Relaxed crystal structures

Li5InAs2Te (I-4m2), relaxed in r2SCAN+rVV10:
{"group": "I-4m2", "cell": {"a": 4.394, "c": 18.98}, "sites": [["Te", "2a", 0, 0, 0], ["Li", "4f", 0, 0.5, 0.0838], ["Li", "4f", 0, 0.5, 0.9087], ["As", "4e", 0, 0, 0.3327], ["In", "2c", 0, 0.5, 0.25], ["Li", "2d", 0, 0.5, 0.75]]}

Li5InAs2Te (I-4m2), relaxed in r2SCANh:
{"group": "I-4m2", "cell": {"a": 4.404, "c": 19.054}, "sites": [["Te", "2a", 0, 0, 0], ["Li", "4f", 0, 0.5, 0.0834], ["Li", "4f", 0, 0.5, 0.9083], ["As", "4e", 0, 0, 0.332], ["In", "2c", 0, 0.5, 0.25], ["Li", "2d", 0, 0.5, 0.75]]}

LiCa2InAs2Te (C2/m), relaxed in r2SCAN+rVV10:
{"group": "C2/m", "cell": {"a": 21.706, "b": 4.354, "c": 7.551, "beta": 96.13}, "sites": [["In", "4i", 0.0429, 0, 0.1927], ["As", "4i", 0.081, 0, 0.8639], ["As", "4i", 0.5852, 0, 0.3735], ["Li", "4i", 0.5422, 0, 0.6832], ["Ca", "4i", 0.1654, 0, 0.5618], ["Ca", "4i", 0.6604, 0, 0.0528], ["Te", "4i", 0.2487, 0, 0.246]]}

NaSr2InAs2Te (C2/m), relaxed in r2SCAN+rVV10:
{"group": "C2/m", "cell": {"a": 22.724, "b": 4.542, "c": 8.083, "beta": 97.06}, "sites": [["In", "4i", 0.0429, 0, 0.1822], ["As", "4i", 0.0777, 0, 0.8748], ["As", "4i", 0.5864, 0, 0.3517], ["Na", "4i", 0.5426, 0, 0.6748], ["Sr", "4i", 0.1643, 0, 0.5506], ["Sr", "4i", 0.6614, 0, 0.05], ["Te", "4i", 0.2508, 0, 0.2487]]}

Sr4InAs3Te (Pbam), relaxed in r2SCAN+rVV10:
{"group": "Pbam", "cell": {"a": 13.066, "b": 6.718, "c": 13.047}, "sites": [["In", "4e", 0, 0, 0.1346], ["As", "4g", 0.1122, 0.2154, 0], ["Sr", "4g", 0.3543, 0.1804, 0], ["Sr", "8i", 0.1403, 0.3129, 0.2549], ["As", "8i", 0.1203, 0.7743, 0.2451], ["Te", "4h", 0.1316, 0.274, 0.5], ["Sr", "4h", 0.1174, 0.7772, 0.5]]}

Ba4InAs3Te (Pbam), relaxed in r2SCAN+rVV10:
{"group": "Pbam", "cell": {"a": 13.694, "b": 6.988, "c": 13.658}, "sites": [["In", "4e", 0, 0, 0.1313], ["As", "4g", 0.1062, 0.2076, 0], ["Ba", "4g", 0.354, 0.1797, 0], ["Ba", "8i", 0.1389, 0.3106, 0.2533], ["As", "8i", 0.1173, 0.786, 0.2413], ["Te", "4h", 0.1328, 0.2825, 0.5], ["Ba", "4h", 0.1166, 0.7837, 0.5]]}

KBa3InAs2Te2 (P2/m), relaxed in r2SCAN+rVV10:
{"group": "P2/m", "cell": {"a": 13.789, "b": 6.918, "c": 7.026, "beta": 89.8}, "sites": [["In", "2i", 0, 0.237, 0], ["As", "2m", 0.1133, 0, 0.2063], ["K", "2m", 0.1375, 0, 0.6808], ["As", "2n", 0.1071, 0.5, 0.8003], ["Ba", "2n", 0.133, 0.5, 0.3174], ["Te", "2m", 0.3798, 0, 0.7411], ["Ba", "2m", 0.3685, 0, 0.2387], ["Te", "2n", 0.3783, 0.5, 0.2647], ["Ba", "2n", 0.3658, 0.5, 0.7684]]}

Sr9In2As6Te3 (Aem2), relaxed in r2SCAN+rVV10:
{"group": "Aem2", "cell": {"a": 19.483, "b": 19.829, "c": 6.695}, "sites": [["In", "8d", 0.1657, 0.3379, 0], ["As", "4c", 0.2405, 0.25, 0.2145], ["As", "4c", 0.0913, 0.25, 0.785], ["Sr", "4c", 0.2582, 0.25, 0.6773], ["Sr", "4c", 0.0682, 0.25, 0.3232], ["Sr", "8d", 0.248, 0.4329, 0.3058], ["Sr", "8d", 0.0779, 0.4282, 0.6873], ["As", "8d", 0.246, 0.411, 0.7681], ["As", "8d", 0.0826, 0.4121, 0.2203], ["Te", "4c", 0.4222, 0.25, 0.7325], ["Sr", "4c", 0.4084, 0.25, 0.2278], ["Te", "8d", 0.4151, 0.4169, 0.2698], ["Sr", "8d", 0.4113, 0.4154, 0.7716]]}

Sr9In2As6Te3 (C2/m), relaxed in r2SCAN+rVV10:
{"group": "C2/m", "cell": {"a": 6.681, "b": 19.918, "c": 10.251, "beta": 108.23}, "sites": [["In", "4g", 0, 0.0878, 0], ["As", "4i", 0.2853, 0, 0.1551], ["Sr", "4i", 0.7618, 0, 0.1781], ["Sr", "8j", 0.3842, 0.1827, 0.1662], ["As", "8j", 0.8481, 0.1613, 0.1631], ["Te", "2c", 0, 0, 0.5], ["Sr", "2d", 0, 0.5, 0.5], ["Te", "4h", 0, 0.3329, 0.5], ["Sr", "4h", 0, 0.164, 0.5]]}

Ba3Sr6In2As6Te3 (Aem2), relaxed in r2SCAN+rVV10:
{"group": "Aem2", "cell": {"a": 19.679, "b": 20.279, "c": 6.856}, "sites": [["In", "8d", 0.161, 0.338, 0], ["As", "4c", 0.2326, 0.25, 0.2134], ["As", "4c", 0.0897, 0.25, 0.7862], ["Sr", "4c", 0.2516, 0.25, 0.6744], ["Sr", "4c", 0.0677, 0.25, 0.3294], ["Sr", "8d", 0.2417, 0.4343, 0.3085], ["Sr", "8d", 0.0763, 0.4291, 0.6835], ["As", "8d", 0.239, 0.4102, 0.7665], ["As", "8d", 0.0816, 0.412, 0.2234], ["Te", "4c", 0.4177, 0.25, 0.7235], ["Ba", "4c", 0.4046, 0.25, 0.2227], ["Te", "8d", 0.4092, 0.417, 0.2709], ["Ba", "8d", 0.409, 0.4154, 0.7711]]}

Ba6Sr3In2As6Te3 (Aem2), relaxed in r2SCAN+rVV10:
{"group": "Aem2", "cell": {"a": 20.231, "b": 20.323, "c": 6.866}, "sites": [["In", "8d", 0.1694, 0.3363, 0], ["As", "4c", 0.2428, 0.25, 0.2074], ["As", "4c", 0.097, 0.25, 0.7906], ["Ba", "4c", 0.2638, 0.25, 0.6779], ["Ba", "4c", 0.0675, 0.25, 0.3204], ["Ba", "8d", 0.2529, 0.4304, 0.3057], ["Ba", "8d", 0.0794, 0.4262, 0.6884], ["As", "8d", 0.2495, 0.4102, 0.7825], ["As", "8d", 0.0856, 0.4102, 0.2046], ["Te", "4c", 0.4274, 0.25, 0.7411], ["Sr", "4c", 0.4112, 0.25, 0.2311], ["Te", "8d", 0.4204, 0.4167, 0.2772], ["Sr", "8d", 0.4137, 0.415, 0.7802]]}

Sr9In2As6Te3 (Pmmn), relaxed in r2SCAN+rVV10:
{"group": "Pmmn", "origin": 2, "cell": {"a": 14.056, "b": 4.569, "c": 20.072}, "sites": [["As", "2a", 0.25, 0.25, 0.7632], ["In", "2b", 0.25, 0.75, 0.8402], ["Sr", "2a", 0.25, 0.25, 0.9544], ["As", "2a", 0.25, 0.25, 0.1021], ["In", "2b", 0.25, 0.75, 0.1755], ["Sr", "2a", 0.25, 0.25, 0.2849], ["Te", "2a", 0.25, 0.25, 0.4413], ["Sr", "2a", 0.25, 0.25, 0.6056], ["Sr", "4f", 0.5503, 0.25, 0.2455], ["As", "4f", 0.5958, 0.25, 0.0793], ["Sr", "4f", 0.5554, 0.25, 0.9174], ["As", "4f", 0.5974, 0.25, 0.7463], ["Sr", "4f", 0.5841, 0.25, 0.5805], ["Te", "4f", 0.5816, 0.25, 0.4098]]}

Sr9In2As6Te3 (C2/m), relaxed in r2SCAN+rVV10:
{"group": "C2/m", "cell": {"a": 6.696, "b": 19.794, "c": 29.426, "beta": 96.81}, "sites": [["In", "4g", 0, 0.0884, 0], ["As", "4i", 0.2428, 0, 0.0484], ["Sr", "4i", 0.7092, 0, 0.0646], ["Sr", "8j", 0.3422, 0.1791, 0.0576], ["As", "8j", 0.8049, 0.1619, 0.0547], ["In", "8j", 0.6125, 0.0879, 0.2202], ["As", "4i", 0.4254, 0, 0.2706], ["As", "4i", 0.8029, 0, 0.1706], ["Sr", "4i", 0.9691, 0, 0.2808], ["Sr", "4i", 0.2563, 0, 0.1547], ["Sr", "8j", 0.3354, 0.1829, 0.2745], ["Sr", "8j", 0.8948, 0.178, 0.1616], ["As", "8j", 0.8735, 0.1611, 0.2735], ["As", "8j", 0.3638, 0.162, 0.1645], ["Te", "4i", 0.9595, 0, 0.3892], ["Sr", "4i", 0.4619, 0, 0.3844], ["Te", "8j", 0.432, 0.1667, 0.3857], ["Sr", "8j", 0.9292, 0.1655, 0.3839], ["Sr", "2c", 0, 0, 0.5], ["Te", "2d", 0, 0.5, 0.5], ["Sr", "4h", 0, 0.3331, 0.5], ["Te", "4h", 0, 0.1668, 0.5]]}
